Relaxed structures from a DFT study of an adlayer of CH on Si-terminated IrSi(011) (axes b < a < c)

They can include metastable forms and reference structures, such as a clean host or a free molecule. Learned potentials proposed many of the starting structures, and made any amorphous part.

A slab (C8H8Ir48Si48), relaxed in rev-vdW-DF2 with the first 48 atoms held:
112
Lattice="13.176 0 0 -5.5698 11.9409 0 0 0 22.5" pbc="T T F"
Si 6.923 2.416 6
Si -0.296 2.818 6
Si 2.237 5.401 6
Si 8.194 5.803 6
Si -2.449 8.386 6
Si 3.507 8.788 6
Si 6.04 11.371 6
Si -1.179 11.774 6
Ir 0.398 0.6 6.788
Ir 4.62 2.107 6.788
Ir 8.888 3.585 6.788
Ir -0.066 5.092 6.788
Ir 4.201 6.571 6.788
Ir 8.423 8.078 6.788
Ir -0.485 9.556 6.788
Ir 3.737 11.063 6.788
Ir 6.696 0.194 7.05
Ir 10.963 1.672 7.05
Ir 2.009 3.179 7.05
Ir 6.277 4.657 7.05
Ir -2.677 6.164 7.05
Ir 1.59 7.643 7.05
Ir 5.812 9.15 7.05
Ir -3.096 10.628 7.05
Si 2.703 0.961 7.837
Si 8.66 1.364 7.837
Si 11.193 3.947 7.837
Si 3.973 4.349 7.837
Si 6.506 6.932 7.837
Si -0.713 7.334 7.837
Si 1.82 9.917 7.837
Si 7.777 10.319 7.837
Si 12.434 0.724 8.916
Si 5.215 1.126 8.916
Si 7.747 3.709 8.916
Si 0.528 4.111 8.916
Si 3.061 6.694 8.916
Si 9.018 7.096 8.916
Si -1.625 9.68 8.916
Si 4.331 10.082 8.916
Ir 10.131 0.415 9.704
Ir 1.222 1.894 9.704
Ir 5.444 3.401 9.704
Ir 9.712 4.879 9.704
Ir 0.758 6.386 9.704
Ir 5.025 7.864 9.704
Ir -3.929 9.371 9.704
Ir 0.339 10.849 9.704
Ir 7.511 1.492 9.931
Ir 2.819 4.476 9.936
Ir 7.119 5.95 9.947
Ir -1.863 7.468 9.938
Ir 2.41 8.898 9.896
Ir 6.618 10.469 9.938
Ir -2.261 11.91 9.944
Ir 11.79 2.951 9.951
Si 2.633 11.218 10.611
Si 3.487 2.276 10.711
Si -1.212 5.264 10.714
Si 4.849 5.596 10.699
Si 7.267 8.265 10.708
Si 0.148 8.578 10.705
Si -4.546 11.586 10.713
Si 9.507 2.621 10.759
Si 0.029 1.945 11.795
Si 6.053 2.324 11.82
Si 8.573 4.955 11.82
Si 1.287 5.309 11.791
Si 3.815 7.84 11.802
Si -3.404 8.335 11.803
Si -0.876 10.81 11.823
Si 5.006 11.417 11.927
Ir 6.674 0.065 12.346
Ir 1.477 7.605 12.522
Ir 3.155 10.041 12.533
Ir 2.05 3.087 12.594
Ir 6.231 4.625 12.589
Ir -2.621 6.144 12.62
Ir 5.801 9.079 12.572
Ir -3.205 10.642 12.602
Ir 4.072 1.114 12.668
Ir 10.888 1.759 12.666
Ir -0.603 4.161 12.709
Ir 3.57 5.611 12.675
Ir 7.851 7.128 12.689
Ir -1.139 8.611 12.705
Ir 7.325 11.643 12.687
Ir 8.336 2.74 12.816
Si 0.861 9.744 13.581
Si 1.488 1.01 13.675
Si 4.541 3.256 13.667
Si 10.071 4.123 13.743
Si -0.118 6.292 13.722
Si 5.308 6.97 13.67
Si 8.275 9.286 13.667
Si 2.824 11.773 14.03
C 9.401 1.369 14.091
C 6.723 5.948 14.148
C 6.737 10.11 14.14
C 11.506 3.105 14.201
C 3.017 4.094 14.157
C -1.658 7.121 14.205
C -2.67 11.936 14.153
C 1.092 11.335 14.529
H 6.211 10.421 15.046
H 9.603 1.812 15.077
H -1.187 2.741 15.11
H 2.521 4.426 15.072
H 7.227 5.645 15.069
H -2.162 7.423 15.125
H -2.151 11.616 15.061
H 0.372 11.836 15.184

A slab (C12H12Ir48Si48), relaxed in rev-vdW-DF2 with the first 48 atoms held:
120
Lattice="13.176 0 0 -5.5698 11.9409 0 0 0 22.5" pbc="T T F"
Si 6.923 2.416 6
Si -0.296 2.818 6
Si 2.237 5.401 6
Si 8.194 5.803 6
Si -2.449 8.386 6
Si 3.507 8.788 6
Si 6.04 11.371 6
Si -1.179 11.774 6
Ir 0.398 0.6 6.788
Ir 4.62 2.107 6.788
Ir 8.888 3.585 6.788
Ir -0.066 5.092 6.788
Ir 4.201 6.571 6.788
Ir 8.423 8.078 6.788
Ir -0.485 9.556 6.788
Ir 3.737 11.063 6.788
Ir 6.696 0.194 7.05
Ir 10.963 1.672 7.05
Ir 2.009 3.179 7.05
Ir 6.277 4.657 7.05
Ir -2.677 6.164 7.05
Ir 1.59 7.643 7.05
Ir 5.812 9.15 7.05
Ir -3.096 10.628 7.05
Si 2.703 0.961 7.837
Si 8.66 1.364 7.837
Si 11.193 3.947 7.837
Si 3.973 4.349 7.837
Si 6.506 6.932 7.837
Si -0.713 7.334 7.837
Si 1.82 9.917 7.837
Si 7.777 10.319 7.837
Si 12.434 0.724 8.916
Si 5.215 1.126 8.916
Si 7.747 3.709 8.916
Si 0.528 4.111 8.916
Si 3.061 6.694 8.916
Si 9.018 7.096 8.916
Si -1.625 9.68 8.916
Si 4.331 10.082 8.916
Ir 10.131 0.415 9.704
Ir 1.222 1.894 9.704
Ir 5.444 3.401 9.704
Ir 9.712 4.879 9.704
Ir 0.758 6.386 9.704
Ir 5.025 7.864 9.704
Ir -3.929 9.371 9.704
Ir 0.339 10.849 9.704
Ir 7.511 1.514 9.942
Ir 2.841 4.53 9.933
Ir -1.853 7.473 9.922
Ir 2.424 8.917 9.947
Ir 6.624 10.46 9.929
Ir -2.276 11.895 9.949
Ir 11.807 2.93 9.959
Ir 7.131 5.929 9.965
Si 3.495 2.294 10.571
Si -1.212 5.27 10.652
Si 7.285 8.258 10.682
Si 2.606 11.234 10.67
Si -4.563 11.592 10.722
Si 9.561 2.58 10.8
Si 4.854 5.601 10.763
Si 0.112 8.588 10.806
Si 5.94 2.376 11.838
Si 1.204 5.33 11.769
Si -3.41 8.258 11.754
Si -0.913 10.817 11.771
Si 5.1 11.313 11.821
Si 0.003 1.766 11.947
Si 8.528 4.742 11.936
Si 3.943 7.802 11.899
Ir 2.005 3.034 12.277
Ir 4.056 1.071 12.491
Ir -0.614 3.969 12.521
Ir -2.582 6.005 12.489
Ir 7.925 6.947 12.546
Ir 5.913 9.004 12.53
Ir 1.094 11.932 12.502
Ir 1.607 7.692 12.564
Ir 3.226 10.054 12.618
Ir -3.17 10.603 12.556
Ir 8.166 2.507 12.718
Ir 5.998 4.665 12.68
Ir 7.381 11.467 12.711
Ir 10.773 1.614 12.785
Ir 3.395 5.565 12.831
Ir -1.262 8.62 12.975
Si 4.156 3.365 13.511
Si 0.619 9.896 13.644
Si 9.129 0.153 13.733
Si 2.206 1.498 13.997
Si 10.721 4.206 14.04
Si 6.053 7.164 14.042
C 7.12 9.834 14.02
C -4.216 11.798 14.029
C 7.519 0.938 14.114
C 1.807 6.235 14.116
C -1.354 6.869 14.068
C 2.115 9.024 14.123
C 9.58 2.802 14.194
Si 0.041 5.647 14.198
C 4.933 5.742 14.249
Si 8.552 8.639 14.239
C -2.872 9.309 14.198
C 3.923 1.899 14.602
C -0.781 4.143 14.817
C 7.736 7.117 14.815
H 6.616 10.193 14.937
H 6.99 1.236 15.023
H -1.92 6.971 15.007
H 2.609 8.683 15.037
H -4.279 11.315 15.016
H 2.213 6.647 15.052
H -2.53 9.83 15.104
H 9.384 2.37 15.183
H 4.811 5.285 15.24
H 4.595 1.464 15.346
H -0.369 3.292 15.366
H 8.16 6.266 15.357

A slab (C12H12Ir48Si48), relaxed in rev-vdW-DF2 with the first 48 atoms held:
120
Lattice="13.176 0 0 -5.5698 11.9409 0 0 0 22.5" pbc="T T F"
Si 6.923 2.416 6
Si -0.296 2.818 6
Si 2.237 5.401 6
Si 8.194 5.803 6
Si -2.449 8.386 6
Si 3.507 8.788 6
Si 6.04 11.371 6
Si -1.179 11.774 6
Ir 0.398 0.6 6.788
Ir 4.62 2.107 6.788
Ir 8.888 3.585 6.788
Ir -0.066 5.092 6.788
Ir 4.201 6.571 6.788
Ir 8.423 8.078 6.788
Ir -0.485 9.556 6.788
Ir 3.737 11.063 6.788
Ir 6.696 0.194 7.05
Ir 10.963 1.672 7.05
Ir 2.009 3.179 7.05
Ir 6.277 4.657 7.05
Ir -2.677 6.164 7.05
Ir 1.59 7.643 7.05
Ir 5.812 9.15 7.05
Ir -3.096 10.628 7.05
Si 2.703 0.961 7.837
Si 8.66 1.364 7.837
Si 11.193 3.947 7.837
Si 3.973 4.349 7.837
Si 6.506 6.932 7.837
Si -0.713 7.334 7.837
Si 1.82 9.917 7.837
Si 7.777 10.319 7.837
Si 12.434 0.724 8.916
Si 5.215 1.126 8.916
Si 7.747 3.709 8.916
Si 0.528 4.111 8.916
Si 3.061 6.694 8.916
Si 9.018 7.096 8.916
Si -1.625 9.68 8.916
Si 4.331 10.082 8.916
Ir 10.131 0.415 9.704
Ir 1.222 1.894 9.704
Ir 5.444 3.401 9.704
Ir 9.712 4.879 9.704
Ir 0.758 6.386 9.704
Ir 5.025 7.864 9.704
Ir -3.929 9.371 9.704
Ir 0.339 10.849 9.704
Ir 7.51 1.508 9.916
Ir 7.127 5.959 9.878
Ir 2.428 8.914 9.918
Ir 6.618 10.449 9.944
Ir -1.379 2.984 9.979
Ir 2.818 4.441 9.956
Ir -1.839 7.479 9.977
Ir -2.269 11.916 9.952
Si 4.838 5.628 10.588
Si 2.618 11.244 10.65
Si -4.564 11.601 10.691
Si 3.439 2.275 10.77
Si 9.476 2.621 10.814
Si -1.18 5.277 10.75
Si 7.323 8.203 10.778
Si 0.15 8.609 10.753
Si 1.347 5.22 11.731
Si 0.107 1.975 11.83
Si 5.867 2.322 11.836
Si 8.612 4.936 11.769
Si -3.362 8.344 11.806
Si -0.892 10.875 11.811
Si 3.918 7.796 11.866
Si 4.963 11.372 11.949
Ir 6.636 0.128 12.344
Ir 6.3 4.649 12.269
Ir 1.577 7.545 12.458
Ir 10.787 1.761 12.635
Ir 3.632 5.506 12.589
Ir -2.565 6.211 12.61
Ir 5.877 9.038 12.568
Ir 3.108 9.986 12.59
Ir -3.24 10.616 12.56
Ir 3.91 1.137 12.742
Ir -0.612 4.064 12.722
Ir 7.293 11.654 12.664
Ir -1.067 8.677 12.772
Ir 8.211 2.777 13.035
Ir 7.997 7.114 13.021
Ir 1.942 3.134 13.222
Si 5.724 6.771 13.6
Si 8.282 9.339 13.722
Si 1.36 0.914 13.869
Si 0.356 6.065 13.882
Si 9.748 4.29 13.979
Si 0.612 9.85 13.975
Si 2.768 11.807 14.029
C 9.355 1.387 14.143
C 11.252 3.221 14.113
C -1.217 6.989 14.065
C 2.051 8.731 14.07
C 6.713 10.146 14.134
C 3.721 2.621 14.231
C 6.822 3.767 14.226
Si 4.965 3.998 14.235
C -2.755 11.805 14.177
C 9.252 6.042 14.334
C 0.74 4.315 14.396
C 0.989 11.586 14.511
C 4.505 5.789 14.598
H 7.269 4.518 14.895
H 2.688 8.403 14.898
H 11.697 2.837 15.041
H -1.652 7.271 15.037
H 6.154 10.476 15.014
H 5.917 0.309 15.095
H 9.671 1.71 15.144
H -2.208 11.464 15.061
H 3.538 2.189 15.23
H 9.621 6.572 15.221
H 3.791 6.184 15.328
H 0.395 3.919 15.361

A slab (C12H12Ir48Si48), relaxed in rev-vdW-DF2 with the first 48 atoms held:
120
Lattice="13.176 0 0 -5.5698 11.9409 0 0 0 22.5" pbc="T T F"
Si 6.923 2.416 6
Si -0.296 2.818 6
Si 2.237 5.401 6
Si 8.194 5.803 6
Si -2.449 8.386 6
Si 3.507 8.788 6
Si 6.04 11.371 6
Si -1.179 11.774 6
Ir 0.398 0.6 6.788
Ir 4.62 2.107 6.788
Ir 8.888 3.585 6.788
Ir -0.066 5.092 6.788
Ir 4.201 6.571 6.788
Ir 8.423 8.078 6.788
Ir -0.485 9.556 6.788
Ir 3.737 11.063 6.788
Ir 6.696 0.194 7.05
Ir 10.963 1.672 7.05
Ir 2.009 3.179 7.05
Ir 6.277 4.657 7.05
Ir -2.677 6.164 7.05
Ir 1.59 7.643 7.05
Ir 5.812 9.15 7.05
Ir -3.096 10.628 7.05
Si 2.703 0.961 7.837
Si 8.66 1.364 7.837
Si 11.193 3.947 7.837
Si 3.973 4.349 7.837
Si 6.506 6.932 7.837
Si -0.713 7.334 7.837
Si 1.82 9.917 7.837
Si 7.777 10.319 7.837
Si 12.434 0.724 8.916
Si 5.215 1.126 8.916
Si 7.747 3.709 8.916
Si 0.528 4.111 8.916
Si 3.061 6.694 8.916
Si 9.018 7.096 8.916
Si -1.625 9.68 8.916
Si 4.331 10.082 8.916
Ir 10.131 0.415 9.704
Ir 1.222 1.894 9.704
Ir 5.444 3.401 9.704
Ir 9.712 4.879 9.704
Ir 0.758 6.386 9.704
Ir 5.025 7.864 9.704
Ir -3.929 9.371 9.704
Ir 0.339 10.849 9.704
Ir 7.137 5.975 9.908
Ir 2.424 8.923 9.917
Ir 6.626 10.473 9.948
Ir 7.512 1.516 9.951
Ir 2.816 4.443 9.978
Ir -1.843 7.482 9.991
Ir -2.276 11.914 9.952
Ir -1.372 2.984 10.053
Si 4.861 5.618 10.611
Si 7.321 8.233 10.727
Si 2.607 11.248 10.667
Si -4.561 11.611 10.711
Si 3.47 2.266 10.781
Si 9.543 2.583 10.791
Si -1.209 5.297 10.777
Si 0.136 8.628 10.758
Si 8.592 4.931 11.747
Si 1.311 5.259 11.737
Si 0.19 2.009 11.819
Si 3.875 7.845 11.834
Si -3.372 8.354 11.809
Si -0.941 10.881 11.826
Si 5.884 2.342 11.921
Si 4.937 11.457 11.929
Ir 6.266 4.618 12.329
Ir 6.598 0.13 12.363
Ir 3.576 5.579 12.547
Ir 1.538 7.584 12.452
Ir 5.84 9.002 12.501
Ir 3.12 10.048 12.615
Ir -3.308 10.649 12.57
Ir -2.607 6.236 12.669
Ir 7.196 11.592 12.688
Ir 3.875 1.148 12.778
Ir 8.304 2.68 12.774
Ir -0.629 4.09 12.754
Ir -1.102 8.688 12.781
Ir 7.936 7.085 12.921
Ir 11.031 1.743 13.095
Ir 1.961 3.22 13.151
Si 5.651 6.774 13.561
Si 8.241 9.311 13.689
Si 0.308 6.135 13.892
Si 9.519 4.305 13.994
Si 0.553 9.895 13.99
C 2.536 0.037 14.134
Si 1.106 1.213 14.066
Si 4.758 4.144 14.072
C -1.275 7.031 14.124
C 2.004 8.791 14.053
C 6.629 10.038 14.094
Si 2.741 11.853 14.061
C 9.324 1.448 14.234
C 11.146 3.5 14.241
C 3.713 2.625 14.256
C 9.13 6.076 14.308
C 12.466 0.916 14.362
C 0.761 4.391 14.376
C 0.952 11.622 14.536
C 4.407 5.899 14.619
H 2.63 8.462 14.89
H 6.062 10.338 14.978
H 5.872 0.344 15.114
H -1.709 7.302 15.099
H -2.519 11.653 15.05
H 9.36 1.901 15.237
H -1.559 3.413 15.232
H 9.446 6.588 15.226
H 12.082 0.444 15.276
H 3.514 2.242 15.268
H 0.442 3.968 15.339
H 3.699 6.313 15.344

A slab (C12H12Ir48Si48), relaxed in rev-vdW-DF2 with the first 48 atoms held:
120
Lattice="13.176 0 0 -5.5698 11.9409 0 0 0 22.5" pbc="T T F"
Si 6.923 2.416 6
Si -0.296 2.818 6
Si 2.237 5.401 6
Si 8.194 5.803 6
Si -2.449 8.386 6
Si 3.507 8.788 6
Si 6.04 11.371 6
Si -1.179 11.774 6
Ir 0.398 0.6 6.788
Ir 4.62 2.107 6.788
Ir 8.888 3.585 6.788
Ir -0.066 5.092 6.788
Ir 4.201 6.571 6.788
Ir 8.423 8.078 6.788
Ir -0.485 9.556 6.788
Ir 3.737 11.063 6.788
Ir 6.696 0.194 7.05
Ir 10.963 1.672 7.05
Ir 2.009 3.179 7.05
Ir 6.277 4.657 7.05
Ir -2.677 6.164 7.05
Ir 1.59 7.643 7.05
Ir 5.812 9.15 7.05
Ir -3.096 10.628 7.05
Si 2.703 0.961 7.837
Si 8.66 1.364 7.837
Si 11.193 3.947 7.837
Si 3.973 4.349 7.837
Si 6.506 6.932 7.837
Si -0.713 7.334 7.837
Si 1.82 9.917 7.837
Si 7.777 10.319 7.837
Si 12.434 0.724 8.916
Si 5.215 1.126 8.916
Si 7.747 3.709 8.916
Si 0.528 4.111 8.916
Si 3.061 6.694 8.916
Si 9.018 7.096 8.916
Si -1.625 9.68 8.916
Si 4.331 10.082 8.916
Ir 10.131 0.415 9.704
Ir 1.222 1.894 9.704
Ir 5.444 3.401 9.704
Ir 9.712 4.879 9.704
Ir 0.758 6.386 9.704
Ir 5.025 7.864 9.704
Ir -3.929 9.371 9.704
Ir 0.339 10.849 9.704
Ir 7.512 1.5 9.943
Ir 2.834 4.516 9.916
Ir -1.865 7.475 9.902
Ir 6.63 10.441 9.912
Ir 11.794 2.922 9.953
Ir 7.136 5.925 9.953
Ir 2.417 8.918 9.969
Ir -2.286 11.891 9.964
Si 3.51 2.283 10.567
Si -1.203 5.278 10.604
Si 9.511 2.638 10.735
Si 4.882 5.578 10.745
Si 7.296 8.248 10.663
Si 2.583 11.229 10.719
Si 0.095 8.586 10.828
Si -4.615 11.587 10.792
Si 5.032 11.171 11.714
Si 1.288 5.34 11.792
Si -3.427 8.3 11.751
Si -0.88 10.836 11.776
Si 0.056 1.786 11.901
Si 6.015 2.376 11.852
Si 3.903 7.795 11.903
Si 8.563 4.739 11.973
Ir 2.058 3.05 12.295
Ir -0.559 4.002 12.445
Ir -2.596 6.03 12.433
Ir 6.739 0.035 12.546
Ir 4.099 1.071 12.489
Ir 7.926 6.948 12.539
Ir 5.923 8.973 12.495
Ir 10.892 1.538 12.602
Ir 3.151 9.929 12.649
Ir -3.234 10.685 12.574
Ir 8.298 2.482 12.739
Ir 6.085 4.643 12.709
Ir 3.519 5.584 12.65
Ir 1.433 7.611 12.682
Ir -1.299 8.735 12.976
Ir 7.258 11.541 13.001
Si 4.224 3.352 13.499
Si 0.657 9.942 13.716
Si -0.047 6.125 13.922
Si 2.265 1.5 14.013
Si 10.878 4.3 14.015
Si 6.063 7.143 14.034
Si 3.934 11.739 13.959
C 7.934 0.799 14.075
C 9.846 2.78 14.077
C -1.623 7.015 14.079
C 7.069 9.779 14.088
C -4.208 11.823 14.127
C 4.898 5.756 14.192
Si 8.534 8.631 14.236
C 2.067 8.932 14.24
C -2.921 9.372 14.195
C 11.286 0.293 14.271
C 3.989 1.894 14.604
C -0.505 4.453 14.6
C 7.742 7.095 14.818
H 7.454 1.09 15.021
H -2.171 7.065 15.027
H 6.506 9.913 15.026
H 9.755 2.284 15.054
H -2.587 9.869 15.119
H -4.2 11.348 15.12
H 11.609 0.809 15.186
H 0.087 3.751 15.194
H 4.682 5.314 15.174
H 2.538 8.559 15.151
H 4.675 1.454 15.332
H 8.169 6.244 15.355

A slab (C16H16Ir48Si48), relaxed in rev-vdW-DF2 with the first 48 atoms held:
128
Lattice="13.176 0 0 -5.5698 11.9409 0 0 0 22.5" pbc="T T F"
Si 6.923 2.416 6
Si -0.296 2.818 6
Si 2.237 5.401 6
Si 8.194 5.803 6
Si -2.449 8.386 6
Si 3.507 8.788 6
Si 6.04 11.371 6
Si -1.179 11.774 6
Ir 0.398 0.6 6.788
Ir 4.62 2.107 6.788
Ir 8.888 3.585 6.788
Ir -0.066 5.092 6.788
Ir 4.201 6.571 6.788
Ir 8.423 8.078 6.788
Ir -0.485 9.556 6.788
Ir 3.737 11.063 6.788
Ir 6.696 0.194 7.05
Ir 10.963 1.672 7.05
Ir 2.009 3.179 7.05
Ir 6.277 4.657 7.05
Ir -2.677 6.164 7.05
Ir 1.59 7.643 7.05
Ir 5.812 9.15 7.05
Ir -3.096 10.628 7.05
Si 2.703 0.961 7.837
Si 8.66 1.364 7.837
Si 11.193 3.947 7.837
Si 3.973 4.349 7.837
Si 6.506 6.932 7.837
Si -0.713 7.334 7.837
Si 1.82 9.917 7.837
Si 7.777 10.319 7.837
Si 12.434 0.724 8.916
Si 5.215 1.126 8.916
Si 7.747 3.709 8.916
Si 0.528 4.111 8.916
Si 3.061 6.694 8.916
Si 9.018 7.096 8.916
Si -1.625 9.68 8.916
Si 4.331 10.082 8.916
Ir 10.131 0.415 9.704
Ir 1.222 1.894 9.704
Ir 5.444 3.401 9.704
Ir 9.712 4.879 9.704
Ir 0.758 6.386 9.704
Ir 5.025 7.864 9.704
Ir -3.929 9.371 9.704
Ir 0.339 10.849 9.704
Ir 7.529 1.518 9.939
Ir 2.846 4.491 9.946
Ir -1.834 7.478 9.929
Ir 2.445 8.925 9.909
Ir 6.648 10.471 9.928
Ir -2.26 11.919 9.922
Ir 11.785 2.958 9.999
Ir 7.128 5.936 10.009
Si 3.472 2.299 10.643
Si 2.596 11.256 10.627
Si -1.211 5.286 10.68
Si 7.286 8.272 10.677
Si 9.46 2.635 10.834
Si 4.846 5.569 10.817
Si 0.126 8.6 10.78
Si -4.62 11.628 10.804
Si 1.269 5.185 11.736
Si 5.942 2.344 11.764
Si -3.356 8.253 11.753
Si -0.806 10.758 11.83
Si 5.128 11.358 11.779
Si -0.035 1.843 11.869
Si 8.584 4.79 11.937
Si 4.024 7.708 11.913
Ir 1.621 7.546 12.336
Ir 3.339 9.92 12.423
Ir -3.156 10.62 12.367
Ir 4.141 0.997 12.474
Ir 2.018 2.922 12.475
Ir -2.554 6.039 12.528
Ir 7.976 7.001 12.548
Ir 5.978 9.039 12.542
Ir 1.188 11.91 12.45
Ir -0.583 4.033 12.571
Ir 10.789 1.74 12.659
Ir 6.218 4.654 12.694
Ir 3.462 5.475 12.926
Ir -1.233 8.631 12.94
Ir 8.037 2.518 13.018
Ir 7.162 11.67 13.025
C 0.053 10.273 13.711
C 0.834 1.387 13.794
Si 2.363 0.452 13.937
Si 1.575 9.325 13.869
C 7.836 0.711 14.075
C 3.137 3.735 14.057
Si 10.737 4.271 14.097
C 1.871 6.333 14.097
C -1.3 6.939 14.087
Si 6.126 7.208 14.057
C -2.827 9.392 14.131
C 7.192 9.92 14.111
C 11.069 0.325 14.231
Si 4.602 2.597 14.232
C 9.682 2.782 14.219
C 6.39 3.227 14.231
Si 0.1 5.73 14.204
C 5.066 5.722 14.184
Si 8.61 8.731 14.207
Si 3.756 11.535 14.209
H 0.362 1.929 14.615
H -0.424 10.769 14.554
C 3.166 9.852 14.685
C 3.926 0.982 14.781
C 7.823 7.19 14.807
C -0.757 4.252 14.861
H 7.232 0.791 14.994
H 2.55 3.893 14.978
H 2.275 6.824 14.998
H -1.869 7.044 15.024
H -2.46 9.908 15.034
H 6.617 9.976 15.05
H 3.826 9.098 15.132
H 11.385 0.808 15.171
H 9.677 2.276 15.196
H 6.755 3.662 15.176
H 5.009 5.236 15.171
H 4.559 0.259 15.302
H 8.28 6.362 15.357
H -0.342 3.441 15.466

A slab (C16H16Ir48Si48), relaxed in rev-vdW-DF2 with the first 48 atoms held:
128
Lattice="13.176 0 0 -5.5698 11.9409 0 0 0 22.5" pbc="T T F"
Si 6.923 2.416 6
Si -0.296 2.818 6
Si 2.237 5.401 6
Si 8.194 5.803 6
Si -2.449 8.386 6
Si 3.507 8.788 6
Si 6.04 11.371 6
Si -1.179 11.774 6
Ir 0.398 0.6 6.788
Ir 4.62 2.107 6.788
Ir 8.888 3.585 6.788
Ir -0.066 5.092 6.788
Ir 4.201 6.571 6.788
Ir 8.423 8.078 6.788
Ir -0.485 9.556 6.788
Ir 3.737 11.063 6.788
Ir 6.696 0.194 7.05
Ir 10.963 1.672 7.05
Ir 2.009 3.179 7.05
Ir 6.277 4.657 7.05
Ir -2.677 6.164 7.05
Ir 1.59 7.643 7.05
Ir 5.812 9.15 7.05
Ir -3.096 10.628 7.05
Si 2.703 0.961 7.837
Si 8.66 1.364 7.837
Si 11.193 3.947 7.837
Si 3.973 4.349 7.837
Si 6.506 6.932 7.837
Si -0.713 7.334 7.837
Si 1.82 9.917 7.837
Si 7.777 10.319 7.837
Si 12.434 0.724 8.916
Si 5.215 1.126 8.916
Si 7.747 3.709 8.916
Si 0.528 4.111 8.916
Si 3.061 6.694 8.916
Si 9.018 7.096 8.916
Si -1.625 9.68 8.916
Si 4.331 10.082 8.916
Ir 10.131 0.415 9.704
Ir 1.222 1.894 9.704
Ir 5.444 3.401 9.704
Ir 9.712 4.879 9.704
Ir 0.758 6.386 9.704
Ir 5.025 7.864 9.704
Ir -3.929 9.371 9.704
Ir 0.339 10.849 9.704
Ir 7.528 1.504 9.936
Ir 2.854 4.493 9.936
Ir 7.125 5.933 9.921
Ir -1.837 7.477 9.926
Ir 2.438 8.931 9.911
Ir 6.653 10.472 9.916
Ir -2.268 11.913 9.931
Ir -1.378 2.955 9.991
Si 7.276 8.269 10.625
Si 2.596 11.252 10.635
Si 3.454 2.302 10.656
Si -1.203 5.283 10.669
Si 9.491 2.609 10.797
Si 4.804 5.614 10.797
Si 0.104 8.615 10.774
Si -4.634 11.63 10.82
Si 5.939 2.21 11.731
Si -3.375 8.261 11.749
Si 1.308 5.214 11.76
Si -0.861 10.744 11.826
Si 5.129 11.314 11.783
Si -0.006 1.818 11.921
Si 8.646 4.724 11.908
Si 3.942 7.74 11.923
Ir 1.56 7.587 12.34
Ir 6.255 4.565 12.379
Ir 7.976 6.933 12.437
Ir 5.93 9.017 12.434
Ir -3.209 10.618 12.402
Ir 4.106 0.984 12.481
Ir 2.04 2.968 12.489
Ir -2.553 6.022 12.516
Ir 3.302 9.948 12.451
Ir 1.149 11.86 12.458
Ir 10.803 1.7 12.639
Ir -0.566 4.027 12.554
Ir 8.066 2.483 12.929
Ir -1.302 8.62 12.933
Ir 3.408 5.538 12.964
Ir 7.143 11.598 13.064
C -0.041 10.254 13.736
C 0.78 1.331 13.83
C 4.62 7.144 13.786
Si 6.233 6.358 13.912
Si 1.52 9.375 13.887
Si 2.349 0.464 13.977
C 7.798 0.737 14.056
C 6.402 3.282 14.091
C 3.209 3.825 14.095
Si 10.743 4.23 14.059
C 1.814 6.359 14.118
C -1.343 6.931 14.086
C -2.979 9.313 14.111
C 7.042 9.789 14.093
C 11.05 0.303 14.243
Si 4.618 2.643 14.181
C 9.678 2.749 14.176
Si 0.062 5.737 14.206
Si 8.448 8.598 14.17
Si 3.714 11.573 14.218
H 0.298 1.892 14.632
H 4.139 7.689 14.597
H -0.527 10.763 14.567
C 7.831 6.927 14.695
C 3.072 9.937 14.742
C 3.933 1.031 14.77
C -0.763 4.237 14.845
H 7.201 0.871 14.973
H 6.786 3.734 15.022
H 2.598 3.906 15.008
H 2.191 6.865 15.023
H -1.924 7.022 15.017
H -2.634 9.787 15.047
H 6.393 9.795 14.985
H 11.372 0.802 15.172
H 9.643 2.253 15.157
H 8.494 6.183 15.154
H 4.578 0.319 15.295
H 3.723 9.232 15.266
H -0.331 3.438 15.453
